Relaxed surfaces of BaSe2Sr3Te2 (P4/nmm)

Miller indices refer to the conventional cell with roughly a = 4.6 Å, c = 26.2 Å. A slab's termination, or an adsorbate's site, needn't be the most stable one. Unless it was free, the lattice is the bulk crystal's, which may come from another functional.

A (001) slab (2 Ba, 4 Se, 6 Sr and 4 Te atoms), relaxed in r2SCAN+rVV10 with the first 8 atoms held:
16
Lattice="4.6406 0 0 0 4.6406 0 0 0 38.6559" pbc="T T F"
Te 3.48 3.48 14.578
Sr 1.16 1.16 14.652
Se 1.16 1.16 17.784
Sr 3.48 3.48 17.858
Ba 1.16 1.16 21.016
Se 3.48 3.48 20.99
Se 1.16 1.16 24.344
Ba 3.48 3.48 24.318
Te 3.48 3.48 7.85
Sr 1.16 1.16 8.012
Sr 3.48 3.48 11.222
Te 1.16 1.16 11.294
Sr 1.16 1.16 27.5
Se 3.48 3.48 27.537
Sr 3.48 3.48 30.595
Te 1.16 1.16 30.821

A (110) slab (8 Ba, 16 Se, 24 Sr and 16 Te atoms), relaxed in r2SCAN+rVV10:
64
Lattice="6.5628 0 0 0 26.1557 0 0 0 25.6442" pbc="T T F"
Te 3.281 8.062 7.748
Te 0 11.384 7.749
Te 3.281 14.772 7.749
Te 0 18.093 7.748
Ba 0 1.659 7.924
Se 3.281 1.686 7.923
Sr 3.281 11.419 7.912
Sr 0 14.737 7.912
Se 0 24.47 7.923
Ba 3.281 24.497 7.924
Sr 0 7.992 7.952
Sr 3.281 18.163 7.952
Se 0 4.883 8.114
Se 3.281 21.273 8.114
Sr 3.281 4.795 8.191
Sr 0 21.361 8.191
Sr 3.281 8.048 11.124
Sr 0 11.428 11.112
Sr 3.281 14.728 11.112
Sr 0 18.107 11.124
Ba 3.281 1.635 11.184
Se 0 1.671 11.165
Sr 0 4.819 11.221
Te 0 8.115 11.207
Te 3.281 11.4 11.181
Te 0 14.756 11.181
Te 3.281 18.04 11.207
Sr 3.281 21.337 11.221
Ba 0 24.521 11.184
Se 3.281 24.484 11.165
Se 3.281 4.899 11.254
Se 0 21.256 11.254
Sr 3.281 4.819 14.423
Se 0 4.899 14.39
Te 3.281 8.115 14.438
Te 0 18.04 14.438
Sr 0 21.337 14.423
Se 3.281 21.256 14.39
Ba 0 1.635 14.46
Se 3.281 1.671 14.479
Sr 0 8.048 14.52
Te 0 11.4 14.463
Sr 3.281 11.428 14.532
Sr 0 14.728 14.532
Te 3.281 14.756 14.463
Sr 3.281 18.107 14.52
Se 0 24.484 14.479
Ba 3.281 24.521 14.46
Sr 0 4.795 17.453
Se 3.281 4.883 17.53
Se 0 21.273 17.53
Sr 3.281 21.361 17.453
Se 0 1.686 17.721
Ba 3.281 1.659 17.72
Sr 3.281 7.992 17.692
Sr 0 11.419 17.732
Sr 3.281 14.737 17.732
Sr 0 18.163 17.692
Ba 0 24.497 17.72
Se 3.281 24.47 17.721
Te 0 8.062 17.897
Te 3.281 11.384 17.896
Te 0 14.772 17.896
Te 3.281 18.093 17.897

A (111) slab (8 Ba, 16 Se, 24 Sr and 16 Te atoms), relaxed in r2SCAN+rVV10:
64
Lattice="6.5628 0 0 3.2814 26.3607 0 0 0 28.4123" pbc="T T F"
Se 3.281 1.736 7.842
Ba 6.563 1.764 7.836
Se 6.563 4.771 8.498
Te 3.281 7.926 8.526
Sr 3.281 4.654 8.563
Sr 6.563 7.842 8.725
Te 6.563 11.179 8.959
Sr 3.281 11.186 9.131
Te 3.281 14.501 9.398
Sr 6.563 14.446 9.562
Te 6.563 17.762 9.831
Sr 3.281 17.795 10.048
Se 3.281 20.824 10.621
Sr 6.563 20.91 10.717
Ba 3.281 23.979 10.865
Se 6.563 23.977 10.866
Ba 3.281 0.922 10.958
Se 6.563 0.993 10.97
Sr 6.563 4.168 11.547
Se 3.281 4.232 11.59
Sr 3.281 7.392 11.868
Te 6.563 7.451 11.954
Sr 6.563 10.748 12.299
Te 3.281 10.71 12.361
Sr 3.281 14.013 12.732
Te 6.563 14.032 12.801
Sr 6.563 17.354 13.189
Te 3.281 17.279 13.258
Sr 3.281 20.545 13.73
Se 6.563 20.46 13.742
Se 3.281 23.67 14.077
Ba 6.563 23.711 14.109
Se 3.281 0.648 14.336
Ba 6.563 0.607 14.304
Sr 3.281 3.773 14.682
Se 6.563 3.858 14.67
Te 3.281 7.039 15.154
Sr 6.563 6.965 15.223
Te 6.563 10.286 15.611
Sr 3.281 10.305 15.681
Te 3.281 13.608 16.051
Sr 6.563 13.571 16.113
Sr 3.281 16.927 16.544
Te 6.563 16.868 16.458
Se 3.281 20.086 16.822
Sr 6.563 20.15 16.865
Se 6.563 23.325 17.442
Ba 3.281 0.339 17.547
Se 6.563 0.341 17.546
Ba 3.281 23.396 17.454
Sr 6.563 3.408 17.696
Se 3.281 3.495 17.791
Sr 3.281 6.523 18.364
Te 6.563 6.556 18.581
Sr 6.563 9.872 18.851
Te 3.281 9.818 19.014
Sr 3.281 13.132 19.282
Te 6.563 13.139 19.454
Sr 6.563 16.477 19.688
Sr 3.281 19.664 19.85
Te 3.281 16.392 19.886
Se 6.563 19.547 19.914
Se 3.281 22.582 20.57
Ba 6.563 22.554 20.577

A (112) slab (8 Ba, 16 Se, 24 Sr and 16 Te atoms), relaxed in r2SCAN+rVV10 with the first 32 atoms held:
64
Lattice="6.5628 0 0 0 26.9664 0 0 0 30.9106" pbc="T T F"
Te 0 9.05 12.64
Sr 3.281 9.084 12.649
Se 3.281 22.545 12.643
Ba 0 22.57 12.649
Sr 0 12.292 13.454
Te 3.281 12.327 13.462
Se 0 25.798 13.459
Ba 3.281 25.773 13.453
Sr 0 1.869 14.222
Se 3.281 1.941 14.24
Te 0 15.527 14.265
Sr 3.281 15.598 14.283
Sr 3.281 4.979 15.002
Te 0 5.051 15.02
Se 3.281 18.637 15.046
Sr 0 18.708 15.064
Sr 0 8.285 15.832
Te 3.281 8.251 15.823
Se 0 21.746 15.826
Ba 3.281 21.771 15.832
Te 0 11.528 16.645
Sr 3.281 11.494 16.637
Ba 0 24.975 16.636
Se 3.281 24.999 16.642
Se 0 1.143 17.422
Sr 3.281 1.071 17.404
Te 3.281 14.729 17.448
Sr 0 14.8 17.466
Sr 0 4.181 18.185
Te 3.281 4.252 18.203
Se 0 17.838 18.228
Sr 3.281 17.91 18.246
Te 0 17.3 7.824
Sr 3.281 17.485 8.099
Sr 0 20.341 9.009
Se 3.281 20.322 8.966
Se 0 23.401 9.495
Ba 3.281 23.45 9.524
Ba 0 26.611 10.307
Se 3.281 26.651 10.301
Sr 0 16.554 11.047
Te 3.281 16.276 11.053
Se 0 2.721 11.24
Sr 3.281 2.628 11.275
Te 3.281 5.883 11.696
Sr 0 5.763 11.861
Se 0 19.437 11.977
Sr 3.281 19.48 11.983
Te 0 7.376 19.021
Se 3.281 20.921 19.012
Ba 0 20.963 18.992
Sr 3.281 7.442 19.059
Ba 3.281 24.144 19.787
Se 0 24.177 19.806
Sr 0 10.487 19.905
Te 3.281 10.687 19.879
Sr 0 0.265 20.337
Se 3.281 0.325 20.412
Sr 3.281 3.263 21.304
Te 0 3.315 21.495
Sr 0 6.553 22.194
Te 3.281 6.431 22.304
Sr 3.281 9.578 22.882
Te 0 9.734 23.113
